Relaxed point defects in NbWC2 (P63/mmc)

Each is one defect in a periodic cell, named by the atoms that it adds and removes. Nearby atoms may have rearranged, and its site needn't be the most stable one. Unless it was free, the lattice is the bulk crystal's, which may come from another functional.

O in place of one C atom (C47Nb24OW24), relaxed in r2SCAN:
96
Lattice="0 0 10.5508 9.1976 5.3102 0 -9.1976 5.3102 0" pbc="T T T"
Nb -1.486 2.628 0.037
Nb 4.552 2.628 0.037
Nb -3.046 5.307 0.017
Nb -0.007 5.329 0.017
Nb 3.073 5.329 0.017
Nb 6.112 5.307 0.017
Nb -1.545 7.95 0.017
Nb 4.611 7.95 0.017
Nb 1.533 8.02 0.037
O 1.533 0.885 1.042
C -1.508 0.879 1.359
C -3.063 3.538 1.357
C 0.018 3.521 1.359
C 3.048 3.521 1.359
C 6.128 3.538 1.357
C -6.139 3.565 1.359
C -4.624 6.189 1.359
C -1.533 6.195 1.372
C 1.533 6.199 1.357
C 4.599 6.195 1.372
C 0.008 8.875 1.359
W -4.608 4.431 2.643
W -1.536 4.442 2.645
W 1.533 4.414 2.643
W 4.602 4.442 2.645
W 7.674 4.431 2.643
W -3.05 7.074 2.645
W -0.013 7.069 2.645
W 3.079 7.069 2.645
W 6.115 7.074 2.645
W -0.079 1.816 2.74
W 3.145 1.816 2.74
W 1.533 9.644 2.74
C 1.533 0.885 3.758
C -3.076 3.546 3.935
C 6.142 3.546 3.935
C -0.016 3.559 3.945
C 3.082 3.559 3.945
C -4.575 6.2 3.945
C 1.533 6.184 3.935
C 7.64 6.2 3.945
C -0.008 8.827 3.945
C 3.074 8.827 3.945
C -1.533 6.195 3.96
C 4.599 6.195 3.96
Nb 0.038 0.022 5.231
Nb 1.533 2.611 5.231
Nb -6.17 5.332 5.231
Nb -4.613 2.67 5.295
Nb -1.538 2.658 5.272
Nb 4.604 2.658 5.272
Nb -3.085 5.315 5.295
Nb 0.006 5.291 5.295
Nb 3.06 5.291 5.295
Nb 6.151 5.315 5.295
Nb -1.519 7.98 5.295
Nb 1.533 7.959 5.272
C -3.074 1.785 6.624
C 0.005 1.767 6.615
C 3.061 1.767 6.615
C -7.665 4.431 6.615
C -4.622 4.439 6.615
C -1.55 4.425 6.624
C 1.533 4.398 6.615
C 4.616 4.425 6.624
C 7.688 4.439 6.615
C -3.058 7.095 6.624
C 0.009 7.066 6.624
C 3.057 7.066 6.624
W -1.54 0.896 7.894
W 1.533 0.885 7.934
W -3.07 3.543 7.932
W -0.013 3.541 7.894
W 3.079 3.541 7.894
W 6.136 3.543 7.932
W -4.592 6.206 7.894
W -1.533 6.195 7.91
W 1.533 6.19 7.932
W 4.599 6.195 7.91
W 0.006 8.839 7.894
W 3.06 8.839 7.894
C -3.058 1.77 9.209
C -0.002 1.771 9.199
C 3.068 1.771 9.199
C -4.567 4.407 9.178
C -1.529 4.419 9.209
C 4.595 4.419 9.209
C 7.632 4.407 9.178
C 1.533 4.462 9.178
C -3.073 7.08 9.209
C 0.004 7.087 9.209
C 3.062 7.087 9.209
C 1.533 9.733 9.199
Nb 1.533 2.783 10.46
Nb -6.021 5.246 10.46
Nb 9.087 5.246 10.46
